Relaxed structures from a DFT study of these cases:
- tricarbonyl(trimethylenemethane)ruthenium adsorbed on a full inhibitor layer of butanal (bound by butanal + H* → C4H9O*; 3.0 per nm²) on hydroxylated monoclinic ZrO2(-111), with 4.5 bridging OH per nm²
- the reaction O-H* + Ru(tmm)(CO)3 → O-Ru(CO)3(tmm·H)* (Ru(tmm)(CO)3 = tricarbonyl(trimethylenemethane)ruthenium) at a full inhibitor layer of butanal (bound by butanal + H* → C4H9O*; 3.0 per nm²) on hydroxylated monoclinic ZrO2(-111), with 4.5 bridging OH per nm²
- the reaction [C4H9O]* + Ru(tmm)(CO)3 → [C4H9O]Ru(tmm)(CO)2* + CO (Ru(tmm)(CO)3 = tricarbonyl(trimethylenemethane)ruthenium) at a full inhibitor layer of butanal (bound by butanal + H* → C4H9O*; 3.0 per nm²) on hydroxylated monoclinic ZrO2(-111), with 4.5 bridging OH per nm²
- tricarbonyl(trimethylenemethane)ruthenium adsorbed on a full inhibitor layer of butanal (bound by butanal + H* → C4H9O*; 3.0 per nm²), less one molecule per cell, on hydroxylated monoclinic ZrO2(-111), with 4.5 bridging OH per nm²
- the reaction O-H* + Ru(tmm)(CO)3 → O-Ru(CO)3(tmm·H)* (Ru(tmm)(CO)3 = tricarbonyl(trimethylenemethane)ruthenium) at a full inhibitor layer of butanal (bound by butanal + H* → C4H9O*; 3.0 per nm²), less one molecule per cell, on hydroxylated monoclinic ZrO2(-111), with 4.5 bridging OH per nm²
- the reaction Ru(tmm)(CO)3 → Ru(tmm)(CO)2* + CO (Ru(tmm)(CO)3 = tricarbonyl(trimethylenemethane)ruthenium) at a full inhibitor layer of butanal (bound by butanal + H* → C4H9O*; 3.0 per nm²), less one molecule per cell, on hydroxylated monoclinic ZrO2(-111), with 4.5 bridging OH per nm²
- the reaction [C4H9O]* + Ru(tmm)(CO)3 → [C4H9O]Ru(tmm)(CO)2* + CO (Ru(tmm)(CO)3 = tricarbonyl(trimethylenemethane)ruthenium) at a full inhibitor layer of butanal (bound by butanal + H* → C4H9O*; 3.0 per nm²), less one molecule per cell, on hydroxylated monoclinic ZrO2(-111), with 4.5 bridging OH per nm²

They can include metastable forms and reference structures, such as a clean host or a free molecule. Learned potentials proposed many of the starting structures, and made any amorphous part.

A slab (C12H36O81Zr36), relaxed in r2SCAN+rVV10 with the first 45 atoms held:
165
Lattice="11.9703 0 0 -4.9808 11.1149 0 0 0 27.5" pbc="T T F"
H 0.136 2.003 6.001
H 6.455 5.707 6.001
H 0.808 9.414 6
H 7.439 2.711 6.131
H 1.79 6.416 6.131
H -3.862 10.115 6.135
O -0.314 2.757 6.399
O 6.005 6.461 6.4
O 0.357 10.167 6.4
O 7.946 3.331 6.665
O 2.297 7.037 6.664
O -3.355 10.739 6.665
O 10.665 0.424 7.316
O 5.014 4.129 7.315
O -0.636 7.834 7.316
O 4.149 0.677 7.63
O 8.146 0.699 7.563
Zr 9.684 2.355 7.648
O -1.501 4.382 7.631
O 2.496 4.404 7.561
Zr 4.033 6.059 7.648
O -3.155 8.109 7.562
O 4.819 8.087 7.63
Zr -1.617 9.764 7.647
Zr 3.741 2.632 8.046
Zr -1.91 6.337 8.046
Zr 4.411 10.042 8.046
Zr 6.226 0.108 8.101
Zr 0.575 3.813 8.1
Zr 6.894 7.518 8.101
O 1.751 2.014 8.175
O 8.07 5.719 8.178
O 2.42 9.424 8.178
Zr 0.501 0.4 8.405
Zr 6.821 4.106 8.405
Zr 1.17 7.811 8.405
O 5.89 2.14 8.743
O 0.24 5.845 8.743
O 6.559 9.55 8.743
O -0.659 2.231 9.026
O 5.661 5.936 9.027
O 0.01 9.641 9.027
O 8.57 3.07 9.241
O 2.919 6.775 9.241
O -2.731 10.48 9.241
O 3.794 3.034 9.984
O -1.845 6.739 9.983
O 4.477 10.44 9.982
O 6.673 0.183 10.305
O 1.037 3.891 10.309
O 7.351 7.601 10.311
O 0.249 0.318 10.539
O 6.564 4.027 10.539
O 0.915 7.727 10.543
Zr -0.089 5.734 10.849
Zr 5.539 2.044 10.867
Zr 6.226 9.442 10.853
O 4.24 0.461 11.031
O -1.404 4.169 11.009
O 4.915 7.876 11.025
Zr -0.262 2.332 11.136
Zr 0.404 9.743 11.15
Zr 6.053 6.036 11.161
Zr 8.62 3.548 11.254
Zr 2.97 7.256 11.264
Zr -2.679 10.958 11.269
O 9.765 1.733 11.442
O 4.105 5.446 11.448
O -1.551 9.145 11.444
Zr 8.422 0.167 11.564
Zr 2.788 3.867 11.6
Zr -2.877 7.576 11.577
O 1.796 1.863 11.896
O 8.138 5.574 11.863
O 2.475 9.284 11.87
O 7.31 1.987 12.046
O 1.658 5.701 12.084
O -3.999 9.408 12.089
O -1.13 6.594 12.44
O 5.201 10.308 12.445
O 4.5 2.889 12.45
O -0.161 2.898 13.141
O 6.164 6.583 13.162
O 0.492 10.243 13.161
O 8.999 3.64 13.443
O 3.324 7.391 13.472
O -2.324 11.065 13.489
O 8.128 0.091 13.678
O 2.46 3.78 13.726
O -3.19 7.474 13.7
Zr 1.557 1.789 14.039
O 6.548 3.923 13.991
Zr 7.873 5.462 13.996
Zr 2.202 9.198 14.02
O 0.224 0.23 14.196
O 0.892 7.621 14.192
Zr 7.712 2.097 14.32
Zr 4.583 3.34 14.446
Zr 2.079 5.805 14.363
Zr -1.085 7.007 14.38
Zr -3.566 9.497 14.36
Zr 5.233 10.754 14.38
O 5.762 1.492 14.622
Zr -1.232 3.594 14.66
O 0.126 5.207 14.713
Zr 5.065 7.329 14.704
Zr -0.57 11.018 14.72
O 4.151 5.352 14.85
O 6.448 8.925 14.756
O -1.518 8.987 14.919
O 9.798 1.633 14.962
O -2.34 5.439 15.141
O 3.979 9.222 15.134
O 3.308 1.779 15.156
O 0.385 2.598 15.742
O 6.722 6.187 15.725
O 1.138 10.053 15.697
O 7.708 2.802 16.228
H 0.098 1.832 16.254
O 2.235 6.547 16.296
O -3.449 10.257 16.305
H 5.841 4.687 16.369
H 7.189 6.661 16.42
H 0.985 9.484 16.457
O 5.574 3.761 16.566
H 3.31 0.804 16.885
O 4.33 7.343 16.92
H 3.963 8.243 16.859
O -1.336 11.002 16.925
H 5.628 1.337 17.245
C 6.763 3.125 17.156
H 3.677 5.464 17.281
C 3.191 6.445 17.254
H -2.045 9.158 17.328
C -2.5 10.156 17.269
H 7.907 0.587 17.542
H 7.169 3.886 17.84
C 6.267 1.909 17.919
H 1.008 8.037 18.022
H 2.496 8.953 18.235
C 7.396 1.011 18.413
H 1.642 0.536 18.532
C 2.664 6.828 18.629
C -3.015 10.606 18.623
H 8.943 2.495 18.75
C 1.892 8.142 18.661
H 5.647 2.254 18.754
H -3.917 10.021 18.837
H 6.952 0.17 18.954
H 2.008 6.016 18.96
C 8.408 1.721 19.304
H 3.507 6.862 19.327
H -1.088 10.993 19.485
H 9.15 1.021 19.692
C -2.003 10.453 19.75
H -1.721 9.398 19.837
C 1.47 8.524 20.073
H 0.887 9.446 20.083
H 7.92 2.197 20.159
H 0.859 7.736 20.52
H 2.341 8.669 20.715
H 2.22 0.91 21.032
C -2.535 10.957 21.083
H -3.455 10.44 21.363
H -1.813 10.809 21.887

A slab (C19H42O84RuZr36), relaxed in r2SCAN+rVV10 with the first 45 atoms held:
182
Lattice="11.9703 0 0 -4.9808 11.1149 0 0 0 32.5" pbc="T T F"
H 0.136 2.003 6.001
H 6.455 5.707 6.001
H 0.808 9.414 6
H 7.439 2.711 6.131
H 1.79 6.416 6.131
H -3.862 10.115 6.135
O -0.314 2.757 6.399
O 6.005 6.461 6.4
O 0.357 10.167 6.4
O 7.946 3.331 6.665
O 2.297 7.037 6.664
O -3.355 10.739 6.665
O 10.665 0.424 7.316
O 5.014 4.129 7.315
O -0.636 7.834 7.316
O 4.149 0.677 7.63
O 8.146 0.699 7.563
Zr 9.684 2.355 7.648
O -1.501 4.382 7.631
O 2.496 4.404 7.561
Zr 4.033 6.059 7.648
O -3.155 8.109 7.562
O 4.819 8.087 7.63
Zr -1.617 9.764 7.648
Zr 3.741 2.632 8.046
Zr -1.91 6.337 8.046
Zr 4.411 10.042 8.046
Zr 6.226 0.108 8.101
Zr 0.575 3.813 8.1
Zr 6.894 7.518 8.101
O 1.751 2.014 8.175
O 8.07 5.719 8.178
O 2.42 9.424 8.178
Zr 0.501 0.4 8.405
Zr 6.821 4.106 8.405
Zr 1.17 7.811 8.405
O 5.89 2.14 8.743
O 0.24 5.845 8.743
O 6.559 9.55 8.743
O -0.659 2.231 9.026
O 5.661 5.936 9.027
O 0.01 9.641 9.027
O 8.57 3.07 9.241
O 2.919 6.775 9.241
O -2.731 10.48 9.241
O 3.798 3.04 9.984
O -1.845 6.743 9.981
O 4.485 10.452 9.985
O 6.679 0.188 10.307
O 1.038 3.893 10.309
O 7.351 7.612 10.312
O 0.25 0.32 10.544
O 6.563 4.028 10.537
O 0.913 7.725 10.544
Zr -0.094 5.735 10.848
Zr 5.542 2.042 10.865
Zr 6.223 9.448 10.865
O 4.239 0.465 11.006
O -1.408 4.17 10.99
O 4.909 7.876 10.99
Zr -0.259 2.334 11.143
Zr 6.045 6.04 11.146
Zr 8.621 3.556 11.249
Zr 0.402 9.749 11.151
Zr 2.971 7.264 11.257
Zr -2.678 10.97 11.27
O -1.549 9.146 11.449
O 9.772 1.734 11.461
O 4.108 5.446 11.461
Zr 8.432 0.16 11.573
Zr 2.788 3.856 11.6
Zr -2.879 7.584 11.574
O 1.799 1.873 11.905
O 8.117 5.59 11.855
O 2.473 9.291 11.859
O 7.317 1.988 12.051
O 1.658 5.698 12.087
O -3.996 9.412 12.106
O -1.152 6.57 12.441
O 4.501 2.881 12.451
O 5.181 10.265 12.471
O -0.131 2.958 13.132
O 6.158 6.653 13.151
O 0.499 10.283 13.153
O 8.999 3.677 13.418
O 3.341 7.396 13.439
O -2.305 11.079 13.449
O 8.134 0.086 13.698
O 2.476 3.796 13.738
O -3.196 7.491 13.699
O 6.537 3.953 13.944
Zr 7.878 5.477 13.985
Zr 2.205 9.2 14.004
O 0.195 0.24 14.07
Zr 1.567 1.777 14.067
O 0.874 7.641 14.087
Zr 7.719 2.116 14.283
Zr 2.08 5.822 14.303
Zr -3.557 9.535 14.345
Zr 4.595 3.356 14.445
Zr -1.092 7.031 14.374
Zr 5.24 10.778 14.418
Zr -1.23 3.623 14.637
O 5.789 1.516 14.657
Zr 5.082 7.326 14.688
Zr -0.58 11.04 14.718
O 0.148 5.245 14.762
O 6.501 8.947 14.847
O 9.792 1.678 14.885
O 4.147 5.388 14.899
O -1.539 8.998 14.917
O 3.349 1.792 15.114
O -2.339 5.456 15.124
O 3.992 9.18 15.138
O 0.338 2.577 15.732
O 6.701 6.184 15.717
O 1.168 10.059 15.672
O -3.251 10.76 16.103
H -0.001 1.802 16.201
O 7.764 2.916 16.172
O 2.259 6.79 16.155
H 5.836 4.724 16.373
H 7.275 6.624 16.352
H 0.932 9.451 16.381
O 5.603 3.788 16.569
H 3.751 8.379 16.715
O -1.074 10.747 16.943
O 5.681 11.008 16.955
C 6.832 3.197 17.12
H 5.772 1.394 17.171
O 4.102 7.609 17.226
H 1.791 1.766 17.339
H 3.51 5.66 17.34
C 2.962 6.612 17.284
C -2.543 10.843 17.254
H 8.028 0.646 17.403
H 4.367 0.273 17.5
H 0.564 7.937 17.513
C 5.549 10.095 17.666
H 7.222 3.963 17.809
C 6.399 1.947 17.876
O 8.171 7.622 17.936
H -2.718 9.968 17.894
C 2.213 1.038 18.029
C 7.09 7.951 18.19
C 7.567 1.063 18.302
H 3.175 1.461 18.349
H 1.783 8.937 18.307
C 1.171 8.033 18.42
H 9.085 2.589 18.536
C 2.075 6.811 18.504
H 1.454 5.909 18.562
H 5.789 2.249 18.734
Ru 5.449 8.608 18.779
H 7.173 0.211 18.868
H 0.452 0.289 19.016
C 8.624 1.792 19.122
C 1.345 0.866 19.272
H 9.424 1.112 19.427
H 2.684 6.825 19.41
H -0.395 9.059 19.512
H 0.994 1.85 19.599
C 0.242 8.178 19.617
H -0.411 7.307 19.708
H 8.198 2.236 20.026
H -2.565 10.294 20.138
H 2.97 8.661 20.277
C 3.89 9.227 20.321
C 2.097 0.189 20.412
H 3.786 10.299 20.425
H 4.405 6.559 20.521
C 5.261 7.222 20.561
H 0.795 8.275 20.555
C 6.253 9.402 20.618
H 2.994 0.758 20.671
H 6.166 10.478 20.712
C 5.068 8.608 20.822
H 6.198 6.766 20.854
H 7.213 8.988 20.902
H 1.486 0.106 21.312
O 2.994 9.184 25.308
C 3.545 9.965 25.902

A slab (C18H42O83RuZr36), relaxed in r2SCAN+rVV10 with the first 45 atoms held:
180
Lattice="11.9703 0 0 -4.9808 11.1149 0 0 0 32.5" pbc="T T F"
H 0.136 2.003 6.001
H 6.455 5.707 6.001
H 0.808 9.414 6
H 7.439 2.711 6.131
H 1.79 6.416 6.131
H -3.862 10.115 6.135
O -0.314 2.757 6.399
O 6.005 6.461 6.4
O 0.357 10.167 6.4
O 7.946 3.331 6.665
O 2.297 7.037 6.664
O -3.355 10.739 6.665
O 10.665 0.424 7.316
O 5.014 4.129 7.315
O -0.636 7.834 7.316
O 4.149 0.677 7.63
O 8.146 0.699 7.563
Zr 9.684 2.355 7.648
O -1.501 4.382 7.631
O 2.496 4.404 7.561
Zr 4.033 6.059 7.648
O -3.155 8.109 7.562
O 4.819 8.087 7.63
Zr -1.617 9.764 7.648
Zr 3.741 2.632 8.046
Zr -1.91 6.337 8.046
Zr 4.411 10.042 8.046
Zr 6.226 0.108 8.101
Zr 0.575 3.813 8.1
Zr 6.894 7.518 8.101
O 1.751 2.014 8.175
O 8.07 5.719 8.178
O 2.42 9.424 8.178
Zr 0.501 0.4 8.405
Zr 6.821 4.106 8.405
Zr 1.17 7.811 8.405
O 5.89 2.14 8.743
O 0.24 5.845 8.743
O 6.559 9.55 8.743
O -0.659 2.231 9.026
O 5.661 5.936 9.027
O 0.01 9.641 9.027
O 8.57 3.07 9.241
O 2.919 6.775 9.241
O -2.731 10.48 9.241
O 3.797 3.04 9.984
O -1.845 6.743 9.981
O 4.485 10.452 9.985
O 6.679 0.188 10.307
O 1.038 3.893 10.309
O 7.351 7.612 10.312
O 0.25 0.32 10.544
O 6.563 4.028 10.537
O 0.913 7.725 10.544
Zr -0.093 5.735 10.848
Zr 5.542 2.043 10.865
Zr 6.223 9.448 10.865
O 4.239 0.465 11.006
O -1.408 4.17 10.99
O 4.909 7.876 10.99
Zr -0.259 2.334 11.144
Zr 6.045 6.04 11.146
Zr 8.621 3.556 11.249
Zr 0.402 9.749 11.151
Zr 2.971 7.263 11.257
Zr -2.678 10.97 11.269
O -1.549 9.146 11.449
O 9.772 1.734 11.462
O 4.108 5.446 11.461
Zr 8.432 0.16 11.573
Zr 2.788 3.856 11.601
Zr -2.879 7.583 11.574
O 1.799 1.873 11.905
O 8.117 5.589 11.855
O 2.473 9.291 11.859
O 7.317 1.988 12.05
O 1.658 5.698 12.087
O -3.996 9.412 12.107
O -1.152 6.571 12.442
O 4.501 2.881 12.451
O 5.18 10.264 12.47
O -0.13 2.959 13.132
O 6.158 6.653 13.151
O 0.498 10.283 13.153
O 9 3.678 13.418
O 3.341 7.396 13.439
O -2.304 11.079 13.448
O 8.134 0.086 13.697
O 2.476 3.796 13.738
O -3.196 7.491 13.698
O 6.538 3.953 13.943
Zr 7.878 5.477 13.985
Zr 2.205 9.201 14.004
O 0.195 0.24 14.066
Zr 1.568 1.776 14.069
O 0.874 7.641 14.089
Zr 7.719 2.116 14.282
Zr 2.08 5.822 14.304
Zr -3.558 9.535 14.342
Zr 4.596 3.357 14.445
Zr -1.092 7.031 14.375
Zr 5.24 10.779 14.418
Zr -1.23 3.623 14.637
O 5.791 1.516 14.656
Zr 5.082 7.326 14.688
Zr -0.58 11.041 14.718
O 0.148 5.246 14.762
O 6.502 8.947 14.847
O 9.792 1.678 14.884
O 4.148 5.389 14.898
O -1.541 8.998 14.918
O 3.352 1.793 15.113
O -2.339 5.457 15.124
O 3.992 9.181 15.138
O 0.338 2.576 15.732
O 6.701 6.184 15.716
O 1.167 10.058 15.672
O -3.25 10.775 16.096
H 0.002 1.803 16.204
O 7.766 2.917 16.171
O 2.259 6.788 16.158
H 5.837 4.724 16.373
H 7.277 6.623 16.351
H 0.929 9.448 16.378
O 5.605 3.788 16.569
H 3.755 8.379 16.713
O -1.076 10.749 16.942
O 5.681 11.009 16.955
C 6.833 3.198 17.12
H 5.775 1.393 17.172
O 4.106 7.608 17.224
C -2.545 10.855 17.249
H 1.805 1.783 17.329
H 3.514 5.659 17.339
C 2.966 6.61 17.285
H 8.03 0.644 17.405
H 4.369 0.27 17.501
H 0.569 7.936 17.522
C 5.549 10.097 17.667
H 7.224 3.963 17.809
C 6.402 1.947 17.876
O 8.172 7.625 17.93
H -2.727 9.982 17.891
C 2.218 1.053 18.022
C 7.09 7.952 18.186
C 7.57 1.064 18.304
H 3.182 1.467 18.346
H 1.789 8.937 18.312
C 1.178 8.032 18.426
H 9.091 2.588 18.531
C 2.084 6.81 18.508
H 1.465 5.908 18.571
H 5.79 2.25 18.734
Ru 5.451 8.609 18.779
H 7.176 0.214 18.873
H 0.45 0.313 19.003
C 8.628 1.794 19.121
C 1.343 0.889 19.261
H 9.426 1.115 19.43
H 2.698 6.827 19.411
H -0.385 9.056 19.524
H 0.992 1.875 19.581
C 0.253 8.176 19.627
H -0.397 7.303 19.721
H 8.202 2.243 20.023
H -2.572 10.321 20.14
H 2.979 8.659 20.289
C 3.897 9.226 20.328
C 2.087 0.216 20.409
H 3.792 10.298 20.436
H 4.416 6.56 20.527
C 5.272 7.223 20.562
H 0.81 8.274 20.563
C 6.261 9.405 20.615
H 2.982 0.787 20.671
H 6.174 10.48 20.709
C 5.079 8.609 20.824
H 6.211 6.768 20.851
H 7.223 8.992 20.895
H 1.471 0.135 21.305

A slab (C19H42O84RuZr36), relaxed in r2SCAN+rVV10 with the first 45 atoms held:
182
Lattice="11.9703 0 0 -4.9808 11.1149 0 0 0 32.5" pbc="T T F"
H 0.136 2.003 6.001
H 6.455 5.707 6.001
H 0.808 9.414 6
H 7.439 2.711 6.131
H 1.79 6.416 6.131
H -3.862 10.115 6.135
O -0.314 2.757 6.399
O 6.005 6.461 6.4
O 0.357 10.167 6.4
O 7.946 3.331 6.665
O 2.297 7.037 6.664
O -3.355 10.739 6.665
O 10.665 0.424 7.316
O 5.014 4.129 7.315
O -0.636 7.834 7.316
O 4.149 0.677 7.63
O 8.146 0.699 7.563
Zr 9.684 2.355 7.648
O -1.501 4.382 7.631
O 2.496 4.404 7.561
Zr 4.033 6.059 7.648
O -3.155 8.109 7.562
O 4.819 8.087 7.63
Zr -1.617 9.764 7.648
Zr 3.741 2.632 8.046
Zr -1.91 6.337 8.046
Zr 4.411 10.042 8.046
Zr 6.226 0.108 8.101
Zr 0.575 3.813 8.1
Zr 6.894 7.518 8.101
O 1.751 2.014 8.175
O 8.07 5.719 8.178
O 2.42 9.424 8.178
Zr 0.501 0.4 8.405
Zr 6.821 4.106 8.405
Zr 1.17 7.811 8.405
O 5.89 2.14 8.743
O 0.24 5.845 8.743
O 6.559 9.55 8.743
O -0.659 2.231 9.026
O 5.661 5.936 9.027
O 0.01 9.641 9.027
O 8.57 3.07 9.241
O 2.919 6.775 9.241
O -2.731 10.48 9.241
O 3.799 3.035 9.982
O -1.845 6.747 9.981
O 4.481 10.449 9.986
O 6.678 0.185 10.308
O 1.037 3.894 10.308
O 7.35 7.607 10.31
O 0.249 0.32 10.542
O 6.563 4.026 10.538
O 0.914 7.727 10.543
Zr -0.095 5.737 10.848
Zr 5.543 2.039 10.866
Zr 6.224 9.448 10.865
O 4.239 0.461 11.02
O -1.409 4.171 10.989
O 4.912 7.878 11
Zr -0.263 2.335 11.136
Zr 6.049 6.039 11.148
Zr 8.62 3.555 11.25
Zr 0.406 9.746 11.151
Zr 2.972 7.266 11.257
Zr -2.68 10.959 11.272
O 9.769 1.737 11.455
O 4.107 5.446 11.454
O -1.545 9.144 11.454
Zr 8.433 0.16 11.577
Zr 2.791 3.862 11.591
Zr -2.88 7.582 11.577
O 1.795 1.868 11.897
O 8.122 5.588 11.857
O 2.475 9.29 11.865
O 7.315 1.985 12.051
O 1.659 5.701 12.081
O -3.996 9.409 12.092
O 4.499 2.881 12.449
O -1.152 6.57 12.442
O 5.194 10.288 12.472
O -0.141 2.949 13.133
O 6.155 6.627 13.153
O 0.504 10.275 13.157
O 8.997 3.67 13.422
O 3.345 7.395 13.439
O -2.318 11.07 13.481
O 8.131 0.082 13.7
O 2.474 3.797 13.72
O -3.187 7.488 13.707
Zr 1.554 1.795 14.041
O 6.536 3.944 13.953
Zr 7.877 5.47 13.988
Zr 2.203 9.193 14.016
O 0.212 0.239 14.145
O 0.876 7.631 14.074
Zr 7.716 2.111 14.289
Zr 2.078 5.818 14.297
Zr 4.591 3.354 14.443
Zr -1.086 7.025 14.379
Zr -3.562 9.515 14.374
Zr 5.238 10.771 14.427
O 5.773 1.515 14.648
Zr -1.234 3.612 14.65
Zr 5.077 7.323 14.69
Zr -0.567 11.031 14.713
O 0.149 5.241 14.761
O 6.467 8.926 14.792
O 9.793 1.676 14.887
O 4.141 5.373 14.896
O -1.508 8.996 14.941
O 3.317 1.798 15.126
O -2.337 5.446 15.129
O 3.978 9.185 15.151
O 0.366 2.589 15.733
O 6.699 6.173 15.714
O 1.142 10.049 15.681
O 2.271 6.807 16.14
H 0.079 1.821 16.245
O 7.756 2.885 16.175
O -3.378 10.415 16.243
H 5.834 4.703 16.38
H 7.269 6.598 16.364
H 0.987 9.506 16.459
O 5.602 3.768 16.578
H 3.785 8.37 16.709
H 3.456 0.933 16.879
O -1.263 11.108 16.941
O 5.676 10.983 16.954
C 6.837 3.18 17.134
C 3 6.594 17.249
O 4.142 7.586 17.196
H 5.719 1.378 17.322
H 3.545 5.642 17.257
C -2.504 10.38 17.285
H 8.018 0.627 17.402
H -2.133 9.371 17.501
H 0.623 7.936 17.586
C 5.568 10.06 17.654
H 7.236 3.965 17.795
C 6.42 1.952 17.931
O 8.191 7.502 17.981
H 1.592 0.953 18.212
C 7.117 7.877 18.202
C 7.593 1.055 18.314
H 1.876 8.896 18.378
H 9.138 2.563 18.492
C 3.295 3.18 18.492
H 1.521 5.865 18.546
C 2.151 6.761 18.495
C 1.259 7.993 18.476
C -3.102 11.051 18.511
H -4.03 10.526 18.748
H 5.888 2.285 18.828
Ru 5.486 8.572 18.771
H 7.204 0.215 18.899
C 8.686 1.774 19.096
H 9.486 1.088 19.383
O 3.536 3.857 19.36
H 2.785 6.741 19.384
H 3.751 0.409 19.461
C 0.376 8.098 19.711
H -0.208 9.017 19.694
C -2.198 11.093 19.735
H -0.32 7.257 19.761
H 8.29 2.228 20.01
H -1.995 10.069 20.065
H 3.035 8.63 20.312
C 3.949 9.207 20.326
H 3.835 10.279 20.415
H 1.91 1.78 20.577
H 4.477 6.549 20.569
C 5.332 7.215 20.579
H 0.962 8.093 20.633
C 6.315 9.403 20.579
H 6.221 10.48 20.648
C 5.139 8.605 20.819
C 2.172 0.766 20.887
H 6.275 6.767 20.865
H 7.285 9.003 20.855
H 1.259 0.292 21.251
H 2.862 0.844 21.729
